Relaxed surfaces of AgSbTe (P3m1)

Miller indices refer to the conventional cell with roughly a = 4.4 Å, c = 15.5 Å. A slab's termination, or an adsorbate's site, needn't be the most stable one. Unless it was free, the lattice is the bulk crystal's, which may come from another functional.

A (0001) slab (3 Ag, 3 Sb and 3 Te atoms), relaxed in r2SCAN+rVV10 with the first 4 atoms held:
9
Lattice="4.4309 0 0 -2.2154 3.8373 0 0 0 27.3513" pbc="T T F"
Ag 2.215 1.279 11.345
Te 0 2.558 12.474
Ag 0 0 13.799
Ag 0 2.558 15.285
Sb 0 0 7.186
Sb 2.215 1.279 8.644
Te 0 0 16.627
Sb 2.215 1.279 18.561
Te 0 2.558 20.125

A (10-12) slab (9 Ag, 9 Sb and 9 Te atoms), relaxed in r2SCAN+rVV10 with the first 9 atoms held:
27
Lattice="4.4309 0 0 0 17.1362 0 0 0 23.0897" pbc="T T F"
Sb 2.215 7.408 10.631
Ag 2.215 13.158 10.65
Sb 0 5.539 11.125
Te 2.215 2.847 11.207
Te 0 11.4 11.2
Sb 0 0.845 11.635
Ag 2.215 9.818 11.838
Te 2.215 15.715 11.931
Ag 0 13.913 12.459
Sb 0 8.994 6.991
Te 2.215 13.119 7.626
Sb 2.215 7.352 7.746
Te 0 4.542 7.935
Sb 2.215 2.71 8.196
Ag 0 11.318 8.325
Ag 2.215 15.735 8.75
Te 0 0.232 8.751
Ag 0 14.094 9.049
Ag 0 8.199 13.313
Sb 0 5.491 14.041
Ag 0 10.897 13.964
Sb 2.215 3.656 14.215
Te 0 0.918 14.78
Sb 2.215 16.086 14.805
Te 2.215 9.289 14.872
Ag 2.215 12.114 15.061
Te 0 13.745 15.305

A (10-13) slab (12 Ag, 12 Sb and 12 Te atoms), relaxed in r2SCAN+rVV10 with the first 12 atoms held:
36
Lattice="4.4309 0 0 2.2154 19.1643 0 0 0 26.5664" pbc="T T F"
Ag 2.215 10.997 11.316
Te 4.431 9.169 11.542
Ag 2.215 7.498 11.887
Te 2.215 13.284 13.034
Sb 4.431 15.566 13.149
Te 2.215 17.612 13.086
Ag 4.431 11.417 13.231
Sb 4.431 3.039 13.336
Sb 2.215 1.111 13.487
Ag 4.431 8.692 14.383
Te 2.215 6.864 14.61
Ag 4.431 5.193 14.955
Sb 4.431 7.409 7.157
Sb 2.215 5.621 7.553
Te 2.215 11.541 8.289
Ag 4.431 9.621 8.672
Ag 4.431 12.187 9.859
Ag 2.215 13.844 10.045
Sb 2.215 17.966 10.11
Te 2.215 0.68 10.185
Te 4.431 15.523 10.182
Sb 2.215 5.29 10.398
Sb 4.431 3.407 10.485
Te 4.431 10.919 16.13
Sb 2.215 13.316 16.215
Sb 2.215 17.997 16.217
Sb 2.215 0.678 16.348
Ag 2.215 3.472 16.258
Te 4.431 15.284 16.338
Ag 2.215 8.918 16.537
Ag 2.215 6.047 17.337
Te 4.431 4.293 17.89
Ag 4.431 7.078 18.587
Sb 4.431 10.956 19.037
Te 2.215 12.924 19.152
Te 2.215 8.557 19.313
